Relaxed structures: amorphous SiO2/HfO2 with an oxide layer of 75% W and 25% Te

Each slab has the added oxide between SiO2 below and HfO2 above. Learned potentials melted, quenched and relaxed it. DFT then relaxed only its middle, for up to 12 steps.

A slab (Hf24O118Si24Te2W6), relaxed in r2SCAN:
174
Lattice="10.5 0 0 0 10.5 0 0 0 31" pbc="T T F"
O 4.05 3.231 5.382
O 6.595 4.036 5.455
O 1.349 4.02 5.635
O 7.47 6.649 5.646
O 6.12 1.372 5.792
O 5.039 7.69 5.801
O 3.249 5.728 5.865
Si 5.555 2.891 5.967
O 6.96 9.418 6.002
Si 2.902 4.169 6.115
O 9.084 4.483 6.054
Si 7.578 5.099 6.219
Si 6.583 7.89 6.282
O 8.576 0.774 6.474
Si 0.034 3.964 6.619
Si 3.808 7.034 6.629
Si 7.029 0.372 6.728
O 2.605 8.134 6.739
O 0.008 2.388 7.007
O 0.534 10.145 6.971
Si 9.966 0.881 7.284
O 5.448 2.96 7.574
Si 1.488 8.949 7.625
O 2.979 3.756 7.706
O 0.316 5.029 7.811
O 6.995 5.216 7.755
O 6.71 7.757 7.906
O 4.504 6.445 8.003
O 0.514 7.755 8.181
O 6.599 0.377 8.352
Si 4.164 3.02 8.53
Si 6.077 6.374 8.473
O 2.411 9.719 8.71
O 9.461 0.794 8.813
Si 0.559 6.25 8.822
O 3.743 1.508 8.939
O 2.079 6.257 9.446
Si 6.86 1.281 9.646
Si 2.692 0.506 9.652
O 7.312 2.721 9.703
O 1.256 1.172 9.944
O 4.551 3.757 9.891
O 10.022 6.096 10.034
O 5.992 6.007 10.054
Si 10.196 0.919 10.27
O 6.474 0.38 10.902
Si 5.047 4.932 10.874
Si 2.671 6.705 10.896
O 3.453 8.12 11.024
O 9.826 9.962 10.952
O 3.301 0.156 11.105
O 9.781 2.197 11.148
O 3.691 5.611 11.399
Si 10.424 6.188 11.608
O 1.392 6.813 11.866
Si 3.598 9.37 12.028
O 8.104 4.057 12.079
O 9.475 7.389 12.143
O 0.01 4.68 12.194
Si 9.287 8.986 12.153
Si 9.538 3.362 12.267
O 5.653 4.396 12.256
O 7.701 9.132 12.376
Si 6.521 10.245 12.396
O 5.077 9.553 12.664
Si 6.986 4.512 13.147
O 2.477 9.257 13.238
O 10.137 9.615 13.412
O 6.943 0.816 13.51
O 9.597 2.623 13.693
O 7.276 6.037 13.653
O 7.014 3.549 14.447
Te 1.112 9.545 14.533
O 5.084 7.04 14.63
Hf 8.041 1.881 14.706
O 0.857 7.751 15.013
W 6.718 7.092 15.13
O 9.689 0.684 15.508
O 8.78 7.141 15.474
O 6.729 8.89 15.516
O 2.201 3.225 15.829
O 0.207 5.319 15.865
Si 10.249 6.912 15.979
O 7.5 1.287 16.618
O 6.517 6.239 16.743
W 0.987 3.913 16.798
O 4.619 0.278 16.912
O 3.881 6.122 17.132
O 10.303 2.612 17.183
Hf 6.618 10.09 17.198
W 9.565 0.541 17.346
O 0.079 7.347 17.496
O 8.535 9.542 17.493
O 0.533 10.099 17.584
O 2.695 8.84 18.021
W 5.178 6.546 18.137
O 5.426 8.323 18.117
W 3.439 10.453 18.195
O 2.341 1.322 18.265
O 1.767 4.606 18.263
Hf 0.858 8.366 18.954
O 6.638 0.147 19.14
O 9.153 1.143 19.064
O 6.588 5.44 19.069
O 4.205 6.278 19.792
O 3.994 0.125 19.899
O 9.718 8.821 20.048
O 6.252 3.164 20.148
Hf 7.487 1.538 20.233
O 0.902 3.116 20.195
O 8.633 3.48 20.164
O 1.26 6.747 20.154
O 1.36 10.094 20.245
O 3.429 3.131 20.251
Hf 2.111 4.817 20.338
O 8.827 6.315 20.251
Te 7.714 8.043 20.372
Hf 2.068 1.498 20.508
W 7.305 4.785 20.634
O 6.746 6.602 21.286
O 5.993 8.751 21.332
O 5.918 1.232 21.715
Hf 4.795 2.964 21.671
Hf 10.005 3.121 21.688
Hf 4.722 6.698 21.743
Hf 10.302 6.721 21.726
Hf 10.329 9.98 21.717
Hf 4.689 10.087 21.772
O 8.645 1.307 21.929
O 5.905 4.673 21.946
O 0.66 4.89 21.865
O 0.671 1.383 21.985
O 3.367 5.057 22.06
O 8.568 8.39 22.095
O 3.35 1.335 22.159
O 8.532 4.751 22.215
O 3.575 8.338 22.158
O 0.7 8.365 22.34
O 4.505 3.103 23.82
O 9.755 3.104 23.815
O 4.503 6.601 23.813
O 9.752 6.602 23.808
O 4.508 10.107 23.819
O 9.756 10.107 23.812
O 1.975 3.104 24.014
O 7.224 3.101 24.012
O 1.971 6.604 24.003
O 7.223 6.603 24.002
O 1.978 10.106 24.013
O 7.225 10.102 24.01
Hf 3.092 1.355 24.304
Hf 8.34 1.353 24.297
Hf 3.089 4.855 24.297
Hf 8.339 4.853 24.291
Hf 3.089 8.353 24.295
Hf 8.339 8.352 24.289
Hf 0.5 3.103 25.403
Hf 5.752 3.102 25.405
Hf 0.5 6.603 25.395
Hf 5.752 6.601 25.398
Hf 0.502 10.102 25.4
Hf 5.753 10.1 25.404
O 6.897 1.35 25.823
O 1.645 1.354 25.827
O 4.454 1.356 25.783
O 9.703 1.355 25.774
O 1.644 4.856 25.821
O 4.453 4.856 25.775
O 6.897 4.854 25.819
O 9.701 4.858 25.77
O 6.898 8.349 25.82
O 1.646 8.35 25.82
O 4.455 8.351 25.77
O 9.704 8.354 25.765

A slab (Hf24O118Si24Te2W6), relaxed in r2SCAN:
174
Lattice="10.5 0 0 0 10.5 0 0 0 31" pbc="T T F"
O 5.556 5.339 5.452
O 2.915 6.08 5.479
O 3.831 10.454 5.491
O 4.749 7.971 5.572
O 6.627 9.704 5.595
O 1.243 9.675 5.726
O 7.293 3.114 6.004
Si 4.431 6.442 5.957
O 9.223 9.119 5.994
Si 5.069 9.499 6.031
O 1.045 4.351 6.113
O 0.517 7.113 6.111
Si 2.395 0.167 6.289
O 1.891 1.73 6.344
O 9.864 2.401 6.415
Si 1.555 5.878 6.368
Si 6.113 4.17 6.45
Si 0.204 8.68 6.502
Si 7.862 9.688 6.672
Si 0.844 2.901 6.849
O 4.822 3.277 6.923
Si 8.362 2.306 6.981
O 8.015 0.734 7.16
O 4.457 6.346 7.571
O 5.171 9.845 7.63
O 6.718 4.893 7.789
O 2.683 10.059 7.776
O 1.917 5.953 7.949
O 7.599 8.615 7.887
O 0.293 8.938 8.109
Si 4.509 2.993 8.502
O 8.348 3.036 8.452
O 0.941 3.118 8.462
Si 3.371 5.82 8.634
Si 4.021 10.445 8.612
O 3.85 1.557 8.701
Si 7.117 3.914 9.033
O 3.652 4.265 9.052
O 5.889 2.915 9.345
Si 7.659 8.621 9.517
Si 0.243 8.645 9.692
O 3.598 6.793 9.89
O 4.053 9.795 10.047
Si 0.813 3.174 10.078
O 6.863 7.341 10.103
O 9.181 8.533 10.069
O 7.022 9.967 10.165
O 0.931 7.302 10.277
O 7.393 4.786 10.35
O 0.961 9.92 10.363
O 1.124 4.676 10.599
O 1.785 2 10.673
O 9.859 2.793 10.719
Si 6.849 6.099 11.141
Si 1.4 0.582 11.387
Si 1.138 6.109 11.358
Si 3.955 6.821 11.466
Si 7.017 0.021 11.707
O 7.886 1.409 11.715
O 5.318 5.972 11.687
Si 4.106 9.872 11.655
Si 9.39 1.915 11.997
O 5.431 0.193 12.097
O 2.587 6.22 12.132
O 4.136 8.31 12.098
O 2.727 0.074 12.193
O 0.083 0.854 12.317
O 7.863 6.27 12.367
O 0.011 6.246 12.498
O 7.755 9.537 12.724
O 9.327 2.837 13.346
Si 9.136 6.431 13.342
O 9.065 7.816 14.142
O 6.136 8.111 14.412
O 9.179 5.232 14.451
W 7.565 9.026 14.635
O 6.891 3.398 14.676
W 8.564 3.503 14.889
O 6.905 0.229 15.044
Te 1.725 7.991 15.168
O 9.526 10.11 15.386
O 2.848 9.378 15.643
O 8.92 2.174 16.069
O 2.557 6.648 16.142
O 5.704 5.617 16.357
O 0.418 8.129 16.517
O 7.83 8.554 16.499
O 3.192 1.378 16.606
O 3.444 4.224 16.627
Hf 7.145 1.192 16.832
O 8.789 4.572 16.82
O 0.737 3.388 16.921
W 9.869 9.743 17.084
W 2.503 2.887 17.212
Hf 4.17 6.205 17.35
O 0.648 0.322 17.43
O 4.837 8.099 17.41
Hf 3.75 9.945 17.424
O 5.661 0.006 17.547
O 6.61 2.874 17.578
Hf 6.828 4.861 17.738
O 8.368 0.009 17.957
Hf 6.752 8.597 18.221
W 9.829 3.855 18.253
O 7.177 6.743 18.463
O 2.438 8.563 18.465
Te 1.248 7.113 18.794
O 9.994 8.601 18.812
O 2.743 2.918 18.942
O 9.809 2.273 19.01
O 5.151 5.047 18.99
O 3.192 0.177 19.237
O 2.927 6.147 19.209
O 8.311 4.465 19.3
O 0.363 4.827 19.252
O 5.08 8.791 19.918
O 5.132 1.711 20.136
O 7.691 8.842 20.163
O 7.798 1.671 20.404
Hf 3.131 8.915 20.477
O 1.175 7.918 20.598
O 1.164 1.464 20.744
Hf 3.06 1.738 20.655
Hf 9.617 8.617 20.806
Hf 4.446 5.36 20.86
Hf 9.822 1.8 21.095
Hf 7.869 5.14 21.151
O 6.253 6.403 21.215
W 6.343 1.768 21.378
O 3.588 3.596 21.533
Hf 6.215 8.49 21.468
O 6.432 3.681 21.596
O 8.896 6.897 21.584
O 3.758 7.171 21.582
O 9.367 10.425 21.62
O 9.122 3.595 21.692
O 3.402 10.465 21.699
O 6.428 0.021 21.968
O 5.053 1.757 23.263
O 10.303 1.757 23.265
O 5.054 5.258 23.265
O 10.304 5.257 23.267
O 5.055 8.755 23.266
O 10.307 8.752 23.27
O 2.526 1.765 23.459
O 7.776 1.756 23.457
O 2.525 5.267 23.461
O 7.777 5.26 23.461
O 2.526 8.762 23.461
O 7.778 8.756 23.461
Hf 3.642 0.013 23.747
Hf 8.892 0.007 23.748
Hf 3.641 3.516 23.747
Hf 8.892 3.508 23.748
Hf 3.644 7.014 23.75
Hf 8.896 7.008 23.753
Hf 1.056 1.763 24.849
Hf 6.304 1.756 24.848
Hf 1.056 5.264 24.853
Hf 6.307 5.257 24.85
Hf 1.059 8.761 24.854
Hf 6.307 8.756 24.85
O 5.009 0.011 25.222
O 10.261 0.013 25.223
O 5.01 3.511 25.221
O 10.26 3.513 25.223
O 5.014 7.009 25.224
O 10.265 7.008 25.229
O 2.202 0.014 25.272
O 7.452 0.007 25.272
O 2.203 3.515 25.273
O 7.451 3.505 25.271
O 2.208 7.015 25.28
O 7.456 7.009 25.278

A slab (Hf24O118Si24Te2W6), relaxed in r2SCAN:
174
Lattice="10.5 0 0 0 10.5 0 0 0 31" pbc="T T F"
O 7.792 6.409 5.49
O 9.318 0.576 5.603
O 6.5 4.325 5.642
O 5.131 6.697 5.598
O 0.735 9.336 5.627
O 4.4 3.028 5.68
O 9.634 3.344 5.773
O 7.236 1.981 5.928
O 1.735 3.892 5.865
O 2.828 7.731 5.887
O 10.344 5.91 5.981
Si 6.416 5.857 6.064
Si 5.953 2.95 6.244
O 9.013 8.357 6.243
Si 8.843 1.992 6.263
Si 9.833 9.723 6.339
Si 0.259 4.372 6.384
Si 9.035 6.769 6.445
Si 2.049 9.017 6.484
Si 3.193 3.701 6.593
O 2.794 10.474 6.592
Si 3.943 6.858 6.7
O 3.531 5.275 7.074
O 3.059 2.506 7.715
O 6.294 5.914 7.693
O 9.304 1.963 7.832
O 5.747 2.725 7.833
Si 2.815 0.906 7.945
O 4.352 7.884 7.936
O 9.842 10.011 7.939
O 0.318 4.396 8.011
O 8.743 6.346 8.018
O 1.593 8.544 7.967
O 1.346 0.961 8.635
Si 10.226 0.905 8.666
O 3.918 0.04 8.83
Si 7.461 5.685 8.795
O 7.516 4.09 9.112
Si 4.191 8.943 9.193
Si 6.317 3.018 9.303
O 1.272 6.365 9.502
Si 1.494 7.969 9.466
Si 0.482 4.944 9.553
O 5.567 8.93 10.008
O 6.856 1.73 10.117
O 2.944 8.371 10.103
O 9.781 1.089 10.173
O 5.12 3.705 10.151
O 7.459 6.439 10.214
O 0.269 8.698 10.206
O 1.384 3.857 10.363
O 9.66 5.115 10.538
O 8.1 9.101 10.753
Si 9.597 8.816 11.316
Si 6.551 9.015 11.284
Si 8.594 6.066 11.355
Si 6.908 1.458 11.737
Si 4.849 3.624 11.749
Si 9.902 1.122 11.772
Si 1.716 3.273 11.842
O 3.329 3.054 11.946
O 9.458 7.319 11.941
O 6.36 10.457 12.038
O 0.703 2.032 12.171
O 6.217 7.735 12.227
O 10.061 10.071 12.248
O 8.445 1.664 12.283
O 5.048 5.15 12.321
O 5.919 2.578 12.394
O 7.656 5.551 12.588
Si 6.177 6.241 12.935
O 1.429 4.382 13.018
Te 2.436 5.869 13.657
O 0.842 6.433 14.448
O 5.715 6.488 14.433
O 9.652 8.754 14.586
O 3.292 5.148 15.1
O 4.681 9.272 15.414
W 10.179 7.426 15.557
O 3.171 1.304 15.853
O 6.051 4.254 16.017
O 8.75 6.595 16.017
O 7.452 9.812 15.962
Hf 4.972 5.902 16.226
Te 9.009 0.666 16.263
O 7.633 1.864 16.598
W 5.911 9.144 16.596
O 10.415 2.162 16.736
O 0.537 5.021 16.867
O 0.563 8.215 16.94
O 6.161 7.423 16.968
O 3.402 7.052 17.156
W 3.264 1.525 17.531
Hf 6.672 3.328 17.568
O 4.963 2.174 17.806
W 0.053 3.653 17.774
O 2.151 2.865 17.87
O 8.799 3.869 17.983
O 9.233 10.442 17.955
Hf 2.153 8.086 18.145
O 5.33 9.995 18.107
O 5.417 5.127 18.237
O 2.29 10.464 18.179
O 1.268 6.764 19.369
O 0.601 3.924 19.628
O 7.428 1.172 19.715
O 6.747 3.675 19.683
O 0.555 1.155 19.831
O 7.176 6.263 19.779
O 3.257 8.887 19.775
O 0.572 9.24 19.809
O 3.754 0.935 19.931
O 7.423 9.136 19.935
Hf 5.809 0.004 20.047
O 3.819 3.865 19.955
O 4.024 6.308 19.957
Hf 9.123 10.434 19.981
W 5.706 5.3 20.073
Hf 2.272 5.204 20.227
W 2.041 0.05 20.259
Hf 7.451 2.64 21.294
Hf 0.264 2.719 21.348
O 9.325 6.702 21.282
Hf 7.603 7.667 21.313
Hf 0.433 7.769 21.285
O 9.164 1.414 21.424
Hf 3.916 2.541 21.379
Hf 3.939 7.798 21.393
O 5.678 1.529 21.498
O 2.111 1.42 21.618
O 5.707 6.719 21.607
O 2.164 6.676 21.717
O 9.235 9.209 21.731
O 5.406 9.319 21.672
O 9.113 3.876 21.779
O 2.027 3.966 21.824
O 5.64 4.138 21.765
O 2.095 9.4 21.798
O 0.376 2.878 23.444
O 3.873 2.879 23.444
O 7.374 2.879 23.446
O 0.375 8.129 23.436
O 3.876 8.13 23.436
O 7.377 8.13 23.438
O 0.375 0.156 23.634
O 3.88 0.158 23.633
O 7.379 0.159 23.63
O 0.376 5.405 23.634
O 3.872 5.405 23.631
O 7.374 5.406 23.633
Hf 2.124 4.287 23.926
Hf 5.623 4.29 23.923
Hf 9.124 4.29 23.925
Hf 2.128 9.542 23.916
Hf 5.629 9.542 23.917
Hf 9.126 9.541 23.919
Hf 0.376 1.625 25.028
Hf 3.878 1.625 25.027
Hf 7.377 1.626 25.027
Hf 0.377 6.877 25.021
Hf 3.875 6.878 25.019
Hf 7.375 6.878 25.021
O 2.128 0.476 25.447
O 5.63 0.479 25.449
O 2.123 2.918 25.402
O 5.621 2.922 25.4
O 9.127 2.92 25.4
O 5.623 5.732 25.445
O 9.124 5.73 25.448
O 2.124 8.17 25.389
O 5.626 8.173 25.391
O 9.128 8.171 25.393
O 9.124 0.477 25.452
O 2.126 5.728 25.451

A slab (Hf24O118Si24Te2W6), relaxed in r2SCAN:
174
Lattice="10.5 0 0 0 10.5 0 0 0 31" pbc="T T F"
O 3.676 7.601 5.418
O 5.307 5.463 5.633
O 3.082 10.198 5.552
O 2.122 2.226 5.715
O 2.661 4.949 5.709
O 0.123 4.007 5.91
O 5.762 9.239 5.925
Si 3.829 6.07 6.015
O 0.396 0.261 6.143
Si 4.127 9.036 6.097
O 7.866 4.524 6.167
O 7.292 7.121 6.159
O 8.358 9.813 6.222
Si 1.979 0.696 6.291
O 8.884 2.026 6.268
Si 1.704 3.715 6.271
Si 6.698 5.622 6.514
Si 9.169 3.607 6.592
Si 7.172 8.71 6.591
Si 9.377 0.523 6.72
O 3.804 6.419 7.598
O 4.008 9.13 7.714
O 2.336 0.606 7.886
O 1.901 3.538 7.874
O 6.119 5.39 8.066
O 9.402 3.874 8.177
O 7.287 8.563 8.225
O 9.405 0.626 8.347
O 8.967 6.445 8.461
Si 3.455 10.267 8.709
Si 4.685 5.792 8.789
Si 9.754 5.168 9.082
O 0.86 5.498 9.135
Si 8.414 7.812 9.136
O 4.608 0.813 9.232
Si 1.992 4.328 9.255
O 3.565 4.736 9.444
O 9.678 8.845 9.483
Si 9.737 10.473 9.765
O 2.864 9.421 9.993
O 5.107 6.654 10.066
O 0.556 0.735 10.366
O 1.358 3.367 10.382
O 7.687 7.501 10.516
O 9.271 4.923 10.605
O 8.562 0.295 10.835
Si 4.47 1.163 10.835
O 2.951 1.57 11.103
Si 1.394 1.924 11.116
O 5.416 2.446 11.128
Si 3.279 9.175 11.56
Si 4.833 6.542 11.665
O 4.549 10.249 11.725
O 3.62 7.608 11.896
O 7.229 4.23 12.027
O 4.705 4.945 12.095
Si 8.702 4.928 12.117
Si 7.551 7.581 12.11
Si 5.729 3.654 12.195
Si 8.539 10.482 12.419
O 6.063 7.135 12.502
O 1.999 9.441 12.542
O 7.789 9.072 12.647
O 0.998 2.168 12.653
O 8.573 6.463 12.687
O 10.047 10.322 12.964
O 7.811 1.252 13.102
O 9.662 4.197 13.171
O 5.649 2.823 13.601
Si 0.852 9.68 13.649
Si 6.778 1.828 14.202
Hf 0.554 3.246 14.22
O 0.243 8.287 14.397
O 6.181 0.508 14.905
O 1.429 10.481 14.906
O 2.354 3.437 15.149
O 7.617 2.785 15.228
O 10.311 1.811 15.307
O 5.458 8.254 15.267
O 8.14 9.118 15.296
O 10.099 4.345 15.923
Te 9.613 8.147 15.911
O 4.899 4.703 15.977
O 7.69 5.664 15.957
W 6.283 9.514 16.039
W 8.368 4.11 16.256
O 4.345 2.119 16.43
W 3.567 3.709 16.522
W 0.683 0.731 16.559
O 2.428 5.496 16.613
O 10.135 9.763 16.876
O 2.305 0.48 17.198
O 5.008 10.159 17.155
O 7.761 0.583 17.375
O 1.054 7.727 17.395
O 7.05 8.651 17.647
O 0.232 1.932 17.881
O 3.967 7.422 17.893
O 8.032 3.717 17.961
Te 5.474 6.214 17.985
W 2.068 6.486 18.045
O 2.782 2.855 18.229
Hf 4.021 1.027 18.314
O 4.142 4.891 18.43
O 5.531 2.346 18.743
O 0.918 5.289 18.756
W 7.548 10.132 18.806
Hf 0.937 3.221 19.404
O 9.034 9.32 19.451
O 2.922 9.918 19.59
O 5.792 7.193 19.656
O 5.783 9.958 19.65
O 6.242 4.78 19.828
O 2.591 7.034 19.909
O 7.726 1.124 19.976
Hf 7.568 3.211 19.986
Hf 4.482 3.45 20.113
O 9.533 3.852 20.142
Hf 4.182 8.424 20.159
O 2.552 4.101 20.394
O 3.886 1.548 20.529
O 1.13 1.75 20.661
O 10.464 7.151 20.898
Hf 2.318 0.372 21.306
O 6.126 2.537 21.296
Hf 9.418 8.736 21.37
Hf 6.04 0.572 21.45
Hf 9.529 5.518 21.458
Hf 2.638 5.743 21.5
Hf 6.196 6.1 21.48
O 7.98 7.095 21.511
O 4.342 7.159 21.728
O 7.705 4.543 21.884
O 4.422 4.663 21.886
O 0.719 9.653 21.894
O 4.309 9.839 21.864
O 7.655 9.817 21.931
O 0.819 4.828 22.02
O 2.518 0.567 23.575
O 6.018 0.57 23.569
O 9.509 0.569 23.571
O 2.52 5.819 23.579
O 6.022 5.822 23.581
O 9.511 5.82 23.583
O 2.522 3.29 23.768
O 6.019 3.293 23.773
O 9.517 3.293 23.771
O 2.521 8.54 23.77
O 6.024 8.539 23.774
O 9.52 8.54 23.771
Hf 0.77 4.407 24.06
Hf 4.271 4.406 24.061
Hf 7.768 4.41 24.064
Hf 0.77 9.655 24.056
Hf 4.273 9.654 24.055
Hf 7.77 9.656 24.055
Hf 2.52 1.817 25.158
Hf 6.019 1.816 25.158
Hf 9.516 1.819 25.157
Hf 2.521 7.069 25.163
Hf 6.022 7.069 25.167
Hf 9.52 7.07 25.167
O 0.763 0.522 25.527
O 4.272 0.52 25.528
O 7.765 0.523 25.529
O 0.771 5.773 25.534
O 4.271 5.772 25.537
O 7.768 5.773 25.545
O 0.771 2.963 25.58
O 4.268 2.962 25.587
O 7.768 2.965 25.587
O 0.771 8.215 25.585
O 4.271 8.214 25.585
O 7.773 8.218 25.589

A slab (Hf24O118Si24Te2W6), relaxed in r2SCAN:
174
Lattice="10.5 0 0 0 10.5 0 0 0 31" pbc="T T F"
O 2.317 4.683 5.398
O 4.77 3.497 5.592
O 10.159 4.002 5.561
O 4.715 6.122 5.669
O 7.372 3.883 5.95
Si 3.841 4.795 5.991
O 1.594 2.268 6.172
Si 1.159 3.825 6.187
O 6.919 7.622 6.202
O 6.469 1.469 6.424
O 2.811 0.039 6.544
Si 6.066 3.047 6.475
Si 8.874 3.632 6.512
O 8.157 9.908 6.545
Si 5.41 7.195 6.679
O 4.389 8.449 6.747
O 8.982 2.022 6.806
O 9.612 7.793 6.959
Si 7.846 0.887 7.101
Si 8.081 8.376 7.086
Si 2.26 1.358 7.321
Si 3.17 9.232 7.438
O 3.602 4.779 7.59
O 1.856 8.238 7.604
O 1.033 4.197 7.774
O 8.996 4.578 7.835
O 5.712 3.369 8.047
O 3.384 2.216 8.133
Si 0.318 7.854 8.08
O 5.585 6.609 8.194
O 1.217 0.791 8.424
Si 4.162 3.597 8.532
O 7.567 8.204 8.646
O 7.768 0.681 8.687
Si 10.361 4.846 8.688
O 3.718 9.927 8.814
O 0.245 6.421 8.853
O 10.392 9.069 9.056
Si 6.63 7.039 9.361
Si 0.425 0.028 9.591
O 7.042 5.525 9.884
Si 8.157 1.357 10.088
O 7.548 2.866 10.07
O 4.801 3.825 10.067
O 9.764 1.005 10.205
O 10.24 4.304 10.174
Si 3.094 9.585 10.339
Si 6.427 4.063 10.382
O 2.596 4.988 10.482
O 1.623 10.222 10.638
O 6.162 7.894 10.661
O 2.875 7.983 10.663
O 7.493 0.579 11.387
O 4.081 10.269 11.416
Si 10.404 4.974 11.648
W 2.676 6.292 11.573
O 4.574 6.239 11.701
O 0.744 6.365 11.704
O 6.535 4.126 12.019
Si 5.678 7.33 12.112
O 8.948 5.205 12.241
O 0.686 3.824 12.444
Si 7.481 5.144 12.861
O 6.883 6.633 12.907
O 5.029 8.477 13.04
Si 4.41 9.955 12.969
O 1.343 1.392 13.158
Te 7.366 0.889 13.272
O 2.734 5.825 13.361
O 5.51 0.551 13.474
O 7.817 9.564 13.613
Si 1.191 2.936 13.654
O 0.568 9.421 13.927
O 3.113 10.08 13.924
Si 1.634 0.162 14.173
O 2.581 3.439 14.271
O 7.638 4.505 14.344
O 9.228 7.42 14.394
O 9.186 0.75 14.71
W 9.396 9.086 14.679
O 0 3.048 14.785
O 5.113 5.085 14.829
W 3.39 4.99 15.094
O 1.331 0.758 15.667
W 7.015 4.145 16.045
O 2.829 6.422 15.98
Te 10.156 1.729 16.087
O 5.969 7.697 16.078
O 5.857 2.803 16.174
O 9.52 9.2 16.453
O 8.475 3.378 16.618
O 3.495 3.981 16.63
O 6.647 5.414 17.23
O 0.859 3.236 17.348
O 3.111 8.885 17.262
O 0.472 6.779 17.395
O 4.244 0.762 17.472
W 6.121 7.411 17.744
Hf 4.436 2.642 17.795
Hf 2.322 7.187 17.912
O 7.861 7.699 18.112
Si 4.016 9.832 18.164
O 5.476 9.059 18.333
O 4.477 6.608 18.418
Hf 9.867 8.062 18.356
O 0.953 0.773 18.832
W 0.839 2.52 18.977
O 5.957 2.922 18.993
O 1.216 8.591 19.056
O 2.869 2.809 19.188
O 9.554 2.755 19.422
O 3.423 10.047 19.693
O 2.42 6.237 19.779
O 9.522 9.526 19.857
O 9.771 6.804 20.031
O 6.495 6.348 20.063
Hf 4.517 6.303 20.478
Hf 1.048 9.994 20.614
O 6.336 10.12 20.717
O 1.031 2.987 20.797
Hf 6.188 2.955 20.918
O 4.638 4.312 21.073
Hf 0.977 6.285 21.192
Hf 8.193 6.279 21.174
Hf 3.048 2.935 21.307
Hf 8.25 10.076 21.253
O 4.743 1.69 21.4
O 4.462 8.022 21.385
Hf 4.519 10.022 21.385
O 10.102 0.809 21.494
Hf 9.581 2.84 21.521
O 7.665 1.622 21.648
O 9.937 4.9 21.575
O 2.296 0.909 21.72
O 1.375 8.242 21.745
O 7.423 4.412 21.752
O 7.798 8.146 21.839
O 2.191 4.783 21.895
O 3.446 2.925 23.427
O 8.697 2.922 23.43
O 3.442 6.432 23.425
O 8.694 6.421 23.429
O 3.448 9.924 23.423
O 8.699 9.917 23.431
O 0.921 2.925 23.619
O 6.173 2.924 23.624
O 0.917 6.426 23.618
O 6.168 6.424 23.621
O 0.922 9.924 23.618
O 6.173 9.923 23.623
Hf 2.038 1.175 23.908
Hf 7.288 1.173 23.916
Hf 2.035 4.677 23.909
Hf 7.285 4.675 23.915
Hf 2.038 8.175 23.907
Hf 7.287 8.173 23.914
Hf 4.701 2.923 25.011
Hf 9.953 2.922 25.012
Hf 4.698 6.425 25.009
Hf 9.951 6.423 25.011
Hf 4.701 9.922 25.008
Hf 9.956 9.92 25.01
O 0.602 1.172 25.431
O 3.41 1.176 25.38
O 5.85 1.173 25.437
O 8.662 1.175 25.386
O 0.6 4.674 25.434
O 3.406 4.679 25.38
O 5.847 4.674 25.437
O 8.66 4.675 25.385
O 0.602 8.174 25.434
O 3.409 8.18 25.381
O 5.849 8.171 25.436
O 8.66 8.172 25.387
